Relaxed structures from a DFT study of an O vacancy near the interface of amorphous Al2O3 on amorphous InGaZnO4

They can include metastable forms and reference structures, such as a clean host or a free molecule. Learned potentials proposed many of the starting structures, and made any amorphous part.

A reaction's end (Al52Ga20H2In20O157Zn20, charge +2), relaxed in r2SCAN:
271
Lattice="11 0 0 0 11 0 0 0 25.6374" pbc="T T T"
Ga 8.299 3.731 0.322
O 7.589 9.481 0.254
O 0.279 9.92 0.273
In 2.592 3.963 0.491
Zn 6.92 0.248 0.628
Zn 3.558 0.537 0.655
O 5.716 7.196 0.672
Ga 5.72 5.31 1.073
O 8.989 5.307 1.093
In 10.957 6.134 1.134
In 3.589 7.506 1.085
In 9.421 9.08 1.09
O 5.903 3.226 1.184
O 1.398 7.715 1.154
O 3.866 5.38 1.352
O 3.116 2.207 1.607
O 9.091 2.638 1.623
Zn 10.996 2.89 1.645
O 3.375 9.812 1.587
O 0.443 0.968 1.778
Zn 1.501 9.646 1.833
O 0.942 4.476 2.174
O 5.87 0.269 2.332
Ga 5.872 2.091 2.564
O 9.69 7.515 2.57
O 8.87 10.531 2.581
O 6.441 5.559 2.866
Zn 8.497 5.766 2.95
Ga 10.434 0.292 3.141
O 4.349 7.713 3.095
Ga 2.919 2.028 3.395
In 4.4 9.888 3.427
Zn 8.896 2.83 3.525
O 0.479 9.711 3.535
O 1.131 6.696 3.773
O 7.197 2.05 3.86
O 4.66 2.683 3.868
Zn 5.024 4.682 3.938
Ga 1.396 4.843 3.947
Ga 10.833 7.964 3.952
O 3.066 0.382 4.156
In 7.505 10.899 4.236
O 1.687 2.969 4.325
O 9.371 4.517 4.267
Zn 2.957 7.109 4.305
In 6.1 7.314 4.26
O 6.117 9.381 4.477
O 10.123 1.413 4.566
O 3.247 5.16 4.57
Zn 1.745 10.264 4.962
O 7.963 6.871 5.051
O 3.004 8.831 5.154
Ga 5.784 2.395 5.471
O 6.194 4.217 5.525
Zn 0.146 2.857 5.6
O 8.844 10.054 5.678
O 10.705 8.028 5.798
O 0.874 4.796 5.875
O 6.683 0.905 6.005
In 8.268 4.919 5.959
O 5.088 6.795 6.08
In 2.834 3.994 6.347
O 4.194 2.318 6.561
In 9.863 0.517 6.738
Zn 0.223 6.313 6.732
In 8.614 8.18 6.651
O 0.92 10.645 6.704
In 3.989 8.302 6.909
Zn 2.798 0.889 7.004
O 9.722 2.646 7.047
O 1.529 2.463 7.131
Zn 5.654 5.358 7.31
Ga 0.571 8.921 7.267
O 4.202 10.396 7.308
O 9.389 6.213 7.388
O 1.796 7.583 7.574
In 6.45 10.812 7.712
O 7.4 4.382 7.811
O 6.937 8.763 7.786
O 4.011 4.483 8.064
O 8.456 0.38 8.342
O 10.113 8.856 8.394
In 8.067 2.535 8.546
Ga 4.411 2.663 8.515
O 6.052 1.823 8.662
In 0.225 3.091 8.696
O 3.325 1.133 9.046
Zn 8.478 5.49 9.031
O 4.157 8.322 9.03
O 10.933 1.048 9.196
O 5.933 6.101 9.223
Ga 3.959 10.249 9.187
Zn 2.256 7.463 9.478
O 9.466 3.831 9.66
In 6.265 8.124 9.661
Zn 1.609 0.713 9.917
O 2.182 9.781 9.937
O 5.701 10.35 9.902
O 1.643 3.889 9.996
Ga 9.995 7.892 9.993
Ga 4.683 5.188 10.18
O 8.305 7.068 10.195
In 9.425 0.152 10.313
O 0.489 6.889 10.317
O 4.505 3.337 10.378
Zn 6.047 1.3 10.583
O 7.962 1.673 10.621
O 3.241 6.338 10.724
H 2.367 9.676 10.887
Ga 2.84 3.027 11.194
O 9.772 9.311 11.192
O 2.179 1.386 11.63
In 1.097 5.288 11.583
In 9.19 2.938 11.711
O 5.504 5.71 11.972
Zn 7.612 6.295 11.955
O 5.673 8.442 12.035
Ga 4.323 7.123 12.057
O 10.152 0.919 12.245
H 3.298 9.819 12.204
O 5.225 1.166 12.29
O 0.029 3.542 12.32
O 8.21 4.596 12.462
Zn 5.017 10.291 12.471
O 2.773 4.231 12.569
Ga 0.866 1.243 12.898
Ga 9.791 8.972 13.01
O 8.252 7.825 13.141
O 3.235 7.499 13.415
O 0.534 8.302 13.372
Ga 2.26 9.175 13.387
Zn 4.375 4.626 13.458
O 0.364 5.633 13.547
Ga 6.064 1.915 13.712
O 7.925 2.135 13.726
Ga 6.67 8.431 13.825
O 1.468 10.789 13.908
O 5.949 3.723 13.999
Al 0.007 3.982 14.115
Al 7.761 4.08 14.084
O 6.27 10.198 14.102
O 0.56 2.245 14.396
O 9.495 10.009 14.495
Al 0.576 6.976 14.58
In 9.409 1.111 14.863
O 9.378 3.821 14.925
O 7.421 5.631 15.008
O 3.06 9.251 15.125
O 4.12 5.703 15.233
O 5.68 7.629 15.23
Al 3.614 7.525 15.307
O 5.382 1.44 15.405
O 1.955 6.754 15.603
O 10.161 7.278 15.569
O 3.072 3.376 15.716
Al 1.9 10.471 15.676
Al 6.223 10.921 15.734
Al 5.796 5.744 15.829
O 0.725 4.265 15.873
Al 2.452 5.04 16.003
Al 8.609 6.514 16.044
Al 9.781 9.026 15.98
Al 1.348 2.52 16.076
O 7.88 0.302 16.258
O 2.22 1.032 16.304
O 8.136 8.292 16.289
Al 4.588 2.759 16.39
O 0.391 9.727 16.37
O 10.48 1.91 16.609
Al 9.678 3.562 16.743
O 5.699 4.146 16.752
O 5.5 9.747 16.809
Al 6.497 8.241 16.968
O 8.876 5.173 17.196
O 7.996 2.832 17.279
O 3.906 7.662 17.259
O 6.63 6.42 17.368
Al 7.212 4.368 17.652
O 2.683 10.181 17.666
Al 7.879 1.163 17.818
O 2.473 5.227 17.779
Al 4.135 9.313 17.843
O 4.268 1.969 17.918
O 1.518 2.639 18.034
Al 2.603 1.088 18.149
Al 0.931 9.615 18.09
Al 2.694 6.875 18.329
O 10.289 3.564 18.509
O 1.348 7.97 18.526
O 6.444 0.539 18.631
Al 10.855 1.825 18.648
O 10.174 9.131 18.612
Al 1.154 4.336 18.672
O 6.746 8.52 18.727
O 0.857 0.251 18.823
O 9.29 0.857 18.814
O 0.114 5.778 18.899
Al 9.447 5.085 19.242
Al 7.194 6.812 19.184
O 8.934 6.863 19.337
Al 10.685 7.472 19.293
O 7.445 4.784 19.35
Al 5.092 1.539 19.468
O 4.521 9.354 19.621
Al 9.451 10.333 19.692
Al 6.352 9.985 19.805
O 3.315 0.914 19.877
O 3.431 6.747 19.932
O 1.888 4.263 20.349
O 0.444 1.957 20.44
O 5.979 2.822 20.447
O 5.923 6.413 20.361
O 7.961 10.201 20.527
Al 0.955 0.234 20.724
Al 4.815 7.784 20.744
Al 6.134 4.645 20.808
O 2.046 9.783 20.849
O 5.54 0.374 20.873
Al 3.736 10.5 20.943
O 9.764 4.737 20.96
O 0.103 7.5 21.017
Al 2.944 5.5 21.079
O 10.426 10.41 21.107
Al 1.302 3.018 21.488
O 6.171 8.803 21.459
O 4.374 4.597 21.647
Al 6.593 1.674 21.816
Al 0.051 5.805 21.839
Al 1.652 8.198 21.789
O 3.594 8.249 22.015
Al 7.573 9.623 22.149
O 1.817 6.3 22.175
O 8.263 2.354 22.251
O 7.184 4.874 22.308
Al 8.866 4.207 22.403
O 0.99 0.51 22.536
O 2.696 2.478 22.512
O 0.436 3.993 22.643
O 3.852 10.942 22.758
Al 4.146 3.391 22.927
Al 10.6 10.267 22.888
O 6.972 0.116 23.006
O 9.049 9.092 23.001
O 5.613 2.42 23.126
O 9.784 5.955 23.114
Al 2.462 0.872 23.313
O 0.763 8.887 23.293
O 5.022 6.451 23.625
Al 4.142 7.921 23.643
Al 6.58 5.775 23.719
Al 5.337 10.838 23.732
Al 9.276 7.481 23.777
Al 8.713 1.732 23.868
O 9.999 0.536 24.207
O 9.318 3.544 24.212
O 7.579 7.18 24.206
Al 0.104 3.933 24.337
O 5.363 9.137 24.26
O 4.077 3.5 24.695
O 2.829 8.058 24.782
O 2.14 0.53 24.971
Al 5.726 2.663 25.018
Al 1.048 8.411 25.025
O 6.702 4.616 25.1
O 5.198 0.826 25.218
O 7.51 1.956 25.178
O 1.016 5.149 25.207
O 10.27 7.676 25.247
Al 6.563 8.236 25.214
O 0.581 2.578 25.362
Al 0.442 0.748 25.522

A reaction's end (Al52Ga20H2In20O157Zn20, charge +2), relaxed in r2SCAN:
271
Lattice="11 0 0 0 11 0 0 0 25.6374" pbc="T T T"
Ga 8.294 3.738 0.322
O 7.577 9.494 0.254
O 0.27 9.927 0.259
In 2.579 3.956 0.536
Zn 6.914 0.255 0.68
Zn 3.544 0.548 0.692
O 5.699 7.199 0.661
Ga 5.703 5.317 1.084
O 8.989 5.313 1.073
In 10.961 6.142 1.143
In 3.585 7.528 1.104
O 1.398 7.727 1.141
In 9.412 9.094 1.083
O 5.867 3.236 1.191
O 3.851 5.395 1.363
O 9.076 2.652 1.631
O 3.095 2.191 1.681
Zn 10.98 2.897 1.653
O 3.346 9.852 1.668
O 0.414 0.975 1.77
Zn 1.471 9.649 1.838
O 0.94 4.475 2.18
O 5.846 0.285 2.382
O 9.663 7.515 2.537
Ga 5.824 2.113 2.578
O 8.83 10.566 2.553
O 6.435 5.58 2.87
Zn 8.478 5.778 2.923
Ga 10.403 0.304 3.135
O 4.359 7.73 3.106
Ga 2.885 2.011 3.478
Zn 8.886 2.856 3.536
O 0.428 9.714 3.505
In 4.313 9.909 3.54
O 1.115 6.719 3.709
O 7.173 2.102 3.854
O 4.634 2.701 3.899
Zn 5.022 4.711 3.954
Ga 1.37 4.88 3.964
Ga 10.767 7.949 3.956
O 9.395 4.55 4.247
In 7.449 10.928 4.206
Zn 2.933 7.125 4.271
In 6.105 7.351 4.296
O 2.962 0.403 4.359
O 1.668 3.023 4.362
O 6.068 9.417 4.529
O 10.131 1.446 4.553
O 3.248 5.196 4.582
Zn 1.594 10.099 5.039
O 7.981 6.93 5.058
O 3.014 8.825 5.157
Ga 5.816 2.445 5.469
O 6.219 4.266 5.533
Zn 0.152 2.928 5.629
O 8.801 10.101 5.634
O 10.726 8.126 5.753
O 0.881 4.909 5.908
O 6.698 0.95 6.005
In 8.35 5.014 5.957
O 5.11 6.812 6.124
In 2.825 4.066 6.364
O 4.2 2.375 6.546
In 9.873 0.523 6.657
Zn 0.353 6.552 6.721
In 8.765 8.244 6.651
O 0.947 10.722 6.772
Zn 2.824 0.897 6.854
In 3.964 8.284 6.939
O 1.571 2.527 7.146
O 9.775 2.636 7.055
Zn 5.727 5.35 7.289
O 4.294 10.38 7.289
O 9.476 6.281 7.401
O 1.838 7.667 7.626
In 6.484 10.824 7.694
O 7.494 4.408 7.787
O 7.082 8.812 7.838
Ga 0.908 9.279 7.949
O 4.049 4.496 8.116
O 8.497 0.403 8.314
In 8.115 2.546 8.517
Ga 4.394 2.627 8.471
O 10.198 8.931 8.537
O 6.078 1.865 8.613
In 0.272 3.069 8.711
O 3.33 1.13 9.014
Zn 8.592 5.497 9.008
O 4.236 8.328 9.091
Ga 3.936 10.247 9.146
O 5.967 6.069 9.214
O 10.959 1.078 9.315
O 2.036 9.738 9.447
Zn 2.282 7.515 9.562
In 6.335 8.084 9.62
O 9.52 3.83 9.675
Zn 1.652 0.605 9.94
O 1.676 3.889 10.024
Ga 4.62 5.152 10.016
O 5.66 10.418 9.99
Ga 10.002 7.885 10.072
O 8.332 7.027 10.222
In 9.411 0.123 10.292
O 4.528 3.299 10.385
O 0.513 6.904 10.406
Zn 6.001 1.546 10.552
O 7.96 1.681 10.601
O 3.262 6.295 10.699
Ga 2.855 3.007 11.204
O 9.693 9.303 11.257
O 2.211 1.348 11.643
In 1.084 5.246 11.602
In 9.213 2.908 11.697
H 3.413 9.916 11.802
Zn 7.589 6.236 11.95
O 5.528 5.705 11.98
Ga 4.379 7.128 11.958
O 5.78 8.405 11.975
H 3.208 10.641 11.95
Zn 5.596 10.336 12.115
O 10.114 0.875 12.278
O 5.282 1.192 12.287
O 0.087 3.423 12.347
O 8.255 4.56 12.481
O 2.776 4.21 12.589
Ga 0.832 1.259 12.861
Ga 9.713 8.947 13.059
O 8.251 7.745 13.192
O 3.295 7.673 13.277
Zn 4.432 4.63 13.376
O 0.427 8.212 13.44
O 0.242 5.576 13.528
Ga 2.083 9.05 13.509
Ga 6.074 1.918 13.736
O 7.931 2.115 13.754
Ga 6.676 8.381 13.846
O 1.532 10.758 13.841
O 5.966 3.725 14.027
Al -0.001 3.915 14.134
Al 7.787 4.055 14.099
O 6.382 10.174 14.059
O 0.529 2.153 14.434
Al 0.478 6.864 14.63
O 9.508 9.973 14.556
In 9.421 1.077 14.87
O 9.382 3.774 14.967
O 7.435 5.608 15.021
O 4.132 5.699 15.181
O 5.662 7.611 15.227
O 3.011 9.203 15.161
Al 3.638 7.515 15.302
O 5.397 1.406 15.412
O 1.974 6.716 15.484
O 3.097 3.348 15.719
O 10.155 7.231 15.704
Al 1.916 10.477 15.683
Al 6.256 10.885 15.698
O 0.776 4.251 15.813
Al 5.8 5.701 15.808
Al 2.485 5.015 15.959
Al 1.355 2.511 16.09
Al 8.566 6.497 16.117
Al 9.784 9.006 16.064
O 7.889 0.277 16.276
O 2.236 1.029 16.307
O 8.113 8.287 16.295
Al 4.596 2.722 16.396
O 0.411 9.735 16.367
O 10.476 1.894 16.646
Al 9.616 3.502 16.783
O 5.682 4.131 16.763
O 5.494 9.731 16.778
Al 6.48 8.225 16.972
O 8.845 5.123 17.228
O 7.955 2.794 17.319
O 3.903 7.65 17.253
O 6.638 6.404 17.353
Al 7.18 4.336 17.685
O 2.458 5.234 17.741
O 2.696 10.182 17.674
Al 7.862 1.12 17.839
Al 4.144 9.307 17.845
O 4.272 1.95 17.931
O 1.522 2.636 18.033
Al 0.947 9.613 18.087
Al 2.608 1.081 18.164
Al 2.695 6.865 18.331
O 10.281 3.545 18.522
O 1.344 7.96 18.506
O 6.428 0.502 18.647
O 10.159 9.122 18.56
Al 10.849 1.809 18.654
Al 1.154 4.332 18.662
O 6.719 8.499 18.729
O 0.858 0.243 18.824
O 9.283 0.836 18.827
O 0.103 5.766 18.875
Al 9.438 5.073 19.238
Al 7.179 6.795 19.194
O 8.923 6.855 19.311
Al 10.68 7.458 19.268
O 7.42 4.78 19.37
Al 5.086 1.52 19.487
O 4.512 9.344 19.625
Al 9.448 10.307 19.691
Al 6.342 9.965 19.823
O 3.309 0.906 19.893
O 3.42 6.736 19.934
O 1.88 4.262 20.341
O 0.443 1.947 20.443
O 5.905 6.404 20.369
O 5.968 2.811 20.457
O 7.96 10.169 20.529
Al 0.955 0.225 20.73
Al 6.115 4.636 20.829
Al 4.804 7.776 20.754
O 2.04 9.773 20.842
O 5.533 0.36 20.888
O 9.751 4.74 20.957
O 0.097 7.493 20.992
Al 3.73 10.487 20.961
Al 2.932 5.494 21.088
O 10.43 10.388 21.1
Al 1.292 3.019 21.489
O 6.163 8.794 21.461
O 4.356 4.586 21.658
Al 6.58 1.67 21.835
Al 0.037 5.806 21.838
Al 1.639 8.195 21.786
O 3.584 8.253 22.017
O 1.803 6.302 22.173
Al 7.561 9.619 22.162
O 8.248 2.355 22.259
O 7.171 4.873 22.318
Al 8.855 4.21 22.409
O 0.986 0.496 22.54
O 2.679 2.476 22.518
O 0.428 4 22.641
O 3.844 10.942 22.772
Al 4.125 3.388 22.949
Al 10.591 10.262 22.891
O 6.961 0.116 23.012
O 9.042 9.092 23.005
O 5.593 2.414 23.141
O 9.77 5.961 23.108
Al 2.452 0.872 23.326
O 0.754 8.878 23.286
O 5.01 6.453 23.606
Al 4.138 7.928 23.648
Al 6.567 5.779 23.729
Al 9.267 7.481 23.787
Al 5.329 10.847 23.755
Al 8.703 1.738 23.878
O 9.991 0.542 24.202
O 9.314 3.549 24.21
O 7.568 7.184 24.211
Al 0.104 3.94 24.341
O 5.363 9.14 24.257
O 4.052 3.488 24.717
O 2.835 8.088 24.791
O 2.139 0.54 24.986
Al 5.712 2.664 25.036
Al 1.045 8.415 25.024
O 6.685 4.618 25.107
O 5.19 0.825 25.248
O 7.499 1.965 25.188
O 1.016 5.152 25.212
O 10.267 7.68 25.245
Al 6.557 8.245 25.221
O 0.576 2.583 25.364
Al 0.434 0.755 25.527

A reaction's end (Al52Ga20H2In20O157Zn20, charge +2), relaxed in r2SCAN:
271
Lattice="11 0 0 0 11 0 0 0 25.6374" pbc="T T T"
O 7.615 9.481 0.277
O 0.297 9.928 0.287
Ga 8.302 3.735 0.355
In 2.598 3.936 0.524
Zn 6.935 0.252 0.628
Zn 3.592 0.518 0.676
O 5.763 7.165 0.687
Ga 5.724 5.279 1.114
In 3.611 7.498 1.052
O 1.42 7.715 1.129
In 9.448 9.073 1.122
O 5.909 3.207 1.206
O 9.033 5.27 1.18
In 10.991 6.137 1.159
O 3.87 5.38 1.333
O 3.152 2.182 1.645
O 9.069 2.597 1.631
O 3.397 9.784 1.567
Zn 10.964 2.878 1.667
O 0.463 0.975 1.815
Zn 1.532 9.628 1.842
O 0.962 4.43 2.167
O 5.819 0.252 2.278
Ga 5.817 2.056 2.578
O 9.734 7.498 2.594
O 8.918 10.524 2.603
O 6.481 5.467 2.9
O 4.408 7.695 3.028
Zn 8.6 5.717 3.063
Ga 10.486 0.269 3.19
Ga 2.885 1.952 3.423
In 4.433 9.843 3.414
Zn 8.82 2.759 3.517
O 0.519 9.685 3.529
O 1.196 6.675 3.675
O 7.154 1.954 3.877
O 4.634 2.629 3.921
Ga 1.436 4.824 3.917
Ga 10.895 7.929 3.978
O 3.053 0.288 4.146
Zn 5.113 4.64 4.078
In 6.238 7.286 4.117
Zn 3.043 7.037 4.207
In 7.552 10.852 4.246
O 1.674 2.926 4.365
O 9.44 4.35 4.359
O 6.209 9.313 4.357
O 3.272 5.081 4.534
O 10.107 1.383 4.612
O 8.072 6.742 5.022
Zn 1.792 10.081 4.997
O 3.084 8.702 5.175
Ga 5.7 2.225 5.496
Zn 10.961 3.023 5.52
O 6.283 4 5.629
O 8.847 10.053 5.728
O 0.889 4.859 5.818
O 5.143 6.609 5.782
O 10.834 8.064 5.801
O 6.522 0.7 5.984
In 8.344 4.821 6.071
In 2.76 3.893 6.267
O 4.063 2.174 6.583
In 8.825 8.123 6.617
In 9.875 0.545 6.745
Zn 0.407 6.436 6.731
O 0.975 10.687 6.672
In 3.989 7.914 6.899
O 9.533 2.744 7.035
Zn 2.511 0.936 7.061
O 1.351 2.537 7.122
Zn 5.654 5.307 7.132
O 9.547 6.115 7.381
O 4.39 9.864 7.463
O 1.899 7.518 7.685
Ga 0.9 9.142 7.734
In 6.506 10.585 7.692
O 7.164 8.587 7.829
O 4.027 4.403 7.96
O 7.288 4.574 8.016
O 8.43 0.4 8.326
O 10.2 8.852 8.403
Ga 4.395 2.567 8.505
In 7.941 2.565 8.57
O 4.885 6.808 8.574
O 6.015 1.718 8.655
In 0.146 3.087 8.723
O 3.304 1.017 8.975
Zn 8.713 5.48 9.041
O 10.906 1.026 9.133
O 1.932 9.735 9.229
Ga 3.873 10.165 9.183
In 6.335 7.964 9.647
O 9.412 3.773 9.703
Ga 4.372 5.302 9.731
Zn 2.09 7.495 9.686
O 5.73 10.162 9.8
Zn 1.554 0.524 9.919
O 1.589 3.849 9.99
Ga 9.96 7.941 9.996
O 8.307 7.046 10.141
In 9.394 0.175 10.286
O 4.431 3.423 10.263
O 0.363 6.853 10.39
O 3.71 8.584 10.504
Zn 6.055 1.061 10.552
O 7.905 1.653 10.638
O 3.045 6.122 10.777
O 5.717 6.233 10.997
Ga 2.839 2.994 11.134
H 3.352 9.196 11.186
O 9.701 9.337 11.196
O 2.115 1.347 11.55
In 1.098 5.235 11.597
In 9.099 2.931 11.757
Zn 7.671 6.369 11.926
Ga 4.326 7.21 11.86
O 10.119 0.918 12.235
O 5.24 1.123 12.282
O 10.943 3.547 12.335
O 5.705 8.486 12.335
H 3.283 10.043 12.339
O 8.146 4.646 12.467
O 2.685 4.042 12.62
Zn 5.026 10.279 12.716
Ga 0.838 1.256 12.876
Ga 9.79 9.007 13.016
O 8.304 7.82 13.197
O 3.279 7.513 13.332
O 0.535 8.33 13.352
Ga 2.257 9.198 13.372
O 0.372 5.638 13.548
Ga 6.056 1.951 13.679
O 7.911 2.201 13.743
O 5.875 3.78 13.891
Zn 4.019 4.271 13.87
Ga 6.725 8.463 13.921
O 1.444 10.817 13.915
Al 10.973 3.999 14.115
Al 7.713 4.135 14.091
O 6.381 10.26 14.219
O 0.494 2.24 14.396
O 9.498 10.036 14.513
Al 0.573 7.003 14.552
In 9.405 1.131 14.867
O 9.352 3.885 14.949
O 7.389 5.666 15.029
O 3.063 9.275 15.103
O 4.105 5.748 15.278
Al 3.62 7.554 15.262
O 5.683 7.665 15.309
O 5.414 1.502 15.413
O 3.139 3.439 15.65
O 1.95 6.794 15.576
O 10.173 7.308 15.566
Al 1.906 10.503 15.672
Al 6.263 10.991 15.815
O 0.753 4.273 15.854
Al 5.778 5.81 15.868
Al 2.421 5.094 16.036
Al 8.626 6.537 16.028
Al 9.789 9.051 15.993
Al 1.268 2.518 16.088
O 7.925 0.363 16.315
O 2.227 1.083 16.289
O 8.139 8.306 16.3
Al 4.616 2.787 16.422
O 0.397 9.762 16.378
O 10.466 1.955 16.628
O 5.707 4.182 16.747
Al 9.638 3.595 16.77
O 5.51 9.795 16.85
Al 6.496 8.269 16.997
O 8.877 5.223 17.21
O 7.982 2.889 17.322
O 3.892 7.699 17.268
O 6.618 6.435 17.42
O 2.685 10.225 17.648
Al 7.204 4.443 17.677
O 2.461 5.261 17.796
Al 7.897 1.223 17.869
O 4.264 2.01 17.934
Al 4.13 9.344 17.852
O 1.52 2.676 18.028
Al 0.934 9.649 18.095
Al 2.602 1.12 18.155
Al 2.699 6.913 18.348
O 10.292 3.601 18.524
O 1.353 8.008 18.539
O 6.448 0.585 18.639
O 10.178 9.168 18.621
Al 10.862 1.864 18.683
Al 1.147 4.368 18.7
O 6.759 8.55 18.749
O 0.868 0.287 18.828
O 9.304 0.905 18.858
O 0.115 5.814 18.909
Al 7.205 6.847 19.221
Al 9.449 5.122 19.273
Al 10.692 7.508 19.314
O 7.463 4.819 19.38
O 8.943 6.9 19.375
Al 5.096 1.572 19.49
O 4.521 9.38 19.627
Al 9.459 10.365 19.712
Al 6.355 10.014 19.821
O 3.319 0.939 19.88
O 3.44 6.764 19.942
O 1.893 4.287 20.365
O 5.93 6.437 20.388
O 0.464 1.985 20.454
O 5.995 2.848 20.46
O 7.965 10.235 20.538
Al 0.97 0.257 20.741
Al 6.146 4.669 20.839
Al 4.821 7.808 20.752
O 5.542 0.401 20.879
O 2.057 9.805 20.856
O 9.785 4.755 20.979
O 0.12 7.522 21.033
Al 3.744 10.526 20.953
Al 2.956 5.521 21.097
O 10.44 10.435 21.121
Al 1.317 3.039 21.514
O 6.177 8.832 21.461
O 4.381 4.613 21.659
Al 6.609 1.694 21.838
Al 1.665 8.221 21.807
Al 0.066 5.826 21.861
O 3.607 8.264 22.023
O 1.83 6.318 22.191
Al 7.583 9.642 22.159
O 8.283 2.371 22.27
O 7.2 4.891 22.332
Al 8.886 4.23 22.429
O 1.008 0.534 22.547
O 2.713 2.495 22.526
O 0.445 4.006 22.667
O 3.862 10.952 22.765
Al 4.159 3.413 22.95
Al 10.612 10.29 22.906
O 6.971 0.128 23.007
O 9.059 9.108 23.006
O 5.632 2.453 23.134
O 9.793 5.974 23.125
Al 2.48 0.89 23.334
O 0.772 8.909 23.303
O 5.035 6.446 23.633
Al 4.164 7.921 23.645
Al 5.346 10.83 23.74
Al 6.594 5.778 23.754
Al 9.286 7.5 23.791
Al 8.738 1.755 23.89
O 10.017 0.551 24.22
O 9.332 3.562 24.239
O 7.594 7.186 24.218
O 5.386 9.13 24.275
Al 0.121 3.936 24.365
O 4.085 3.494 24.717
O 2.842 8.066 24.764
O 2.16 0.545 24.99
Al 5.736 2.658 25.031
Al 1.061 8.419 25.032
O 6.723 4.613 25.131
O 5.207 0.83 25.207
O 7.519 1.956 25.182
O 1.035 5.151 25.224
Al 6.588 8.235 25.242
O 10.28 7.683 25.259
O 0.59 2.578 25.388
Al 0.466 0.75 25.554
